Relaxed surfaces of CaNi2As2 (I4/mmm)

Miller indices refer to the conventional cell with roughly a = 4.1 Å, c = 9.9 Å. A slab's termination, or an adsorbate's site, needn't be the most stable one. Unless it was free, the lattice is the bulk crystal's, which may come from another functional.

A (001) slab (8 As, 4 Ca and 8 Ni atoms), relaxed in RPBE:
20
Lattice="4.1413 0 0 0 8.2825 0 0 0 25.1341" pbc="T T F"
Ca 0 0 7.901
As 2.071 2.058 8.776
As 2.071 6.225 8.776
Ni 0 2.106 10.018
Ni 2.071 4.141 9.993
Ni 0 6.177 10.018
Ni 2.071 0 10.098
As 0 0 11.201
As 0 4.141 11.22
Ca 2.071 2.081 12.567
Ca 2.071 6.202 12.567
As 0 0 13.933
As 0 4.141 13.914
Ni 2.071 0 15.036
Ni 0 2.106 15.116
Ni 2.071 4.141 15.141
Ni 0 6.177 15.116
As 2.071 2.058 16.358
As 2.071 6.225 16.358
Ca 0 0 17.233

A (001) slab with CO added as an adsorbate (16 As, 1 C, 8 Ca, 16 Ni and 1 O atoms), relaxed in RPBE with the first 26 atoms held:
42
Lattice="8.2825 0 0 0 8.2825 0 0 0 25.1341" pbc="T T F"
Ca 0 0 6.651
Ca 4.141 0 6.651
As 2.071 2.058 7.526
As 6.212 2.058 7.526
As 2.071 6.225 7.526
As 6.212 6.225 7.526
Ni 2.071 4.141 8.743
Ni 6.212 4.141 8.743
Ni 2.071 0 8.848
Ni 6.212 0 8.848
Ni 0 2.106 8.768
Ni 4.141 2.106 8.768
Ni 0 6.177 8.768
Ni 4.141 6.177 8.768
As 0 0 9.951
As 4.141 0 9.951
As 0 4.141 9.97
As 4.141 4.141 9.97
Ca 2.071 2.081 11.317
Ca 6.212 2.081 11.317
Ca 2.071 6.202 11.317
Ca 6.212 6.202 11.317
As 0 0 12.683
As 4.141 0 12.683
As 0 4.141 12.664
As 4.141 4.141 12.664
Ni 2.071 0.001 13.777
Ni 6.212 0.001 13.803
Ni 4.14 2.095 13.867
Ni 8.276 2.096 13.866
Ni 2.07 4.142 13.864
Ni 6.212 4.142 13.894
Ni 4.14 6.188 13.867
Ni 8.275 6.187 13.867
As 2.066 2.058 15.072
As 6.21 2.058 15.103
As 2.066 6.227 15.073
As 6.21 6.225 15.103
Ca 0.032 0.001 16.074
Ca 4.128 0.001 16.051
C 1.898 0.024 17.807
O 2.92 0.031 18.396

A (001) slab with CO added as an adsorbate (16 As, 1 C, 8 Ca, 16 Ni and 1 O atoms), relaxed in RPBE with the first 26 atoms held:
42
Lattice="8.2825 0 0 0 8.2825 0 0 0 25.1341" pbc="T T F"
Ca 0 0 6.651
Ca 4.141 0 6.651
As 2.071 2.058 7.526
As 6.212 2.058 7.526
As 2.071 6.225 7.526
As 6.212 6.225 7.526
Ni 2.071 4.141 8.743
Ni 6.212 4.141 8.743
Ni 2.071 0 8.848
Ni 6.212 0 8.848
Ni 0 2.106 8.768
Ni 4.141 2.106 8.768
Ni 0 6.177 8.768
Ni 4.141 6.177 8.768
As 0 0 9.951
As 4.141 0 9.951
As 0 4.141 9.97
As 4.141 4.141 9.97
Ca 2.071 2.081 11.317
Ca 6.212 2.081 11.317
Ca 2.071 6.202 11.317
Ca 6.212 6.202 11.317
As 0 0 12.683
As 4.141 0 12.683
As 0 4.141 12.664
As 4.141 4.141 12.664
Ni 2.069 0.041 13.75
Ni 6.214 0.039 13.75
Ni 4.142 2.111 13.811
Ni 2.086 4.263 13.861
Ni 6.196 4.262 13.86
Ni 0 6.152 13.898
Ni 4.141 6.193 13.885
As 2.078 2.118 15.02
As 6.206 2.118 15.02
As 2.08 6.305 15.122
As 6.203 6.304 15.122
Ni 0 3.456 15.239
Ca 0 0.186 15.883
Ca 4.142 0.119 15.981
C 0 3.865 16.968
O 0 4.069 18.118
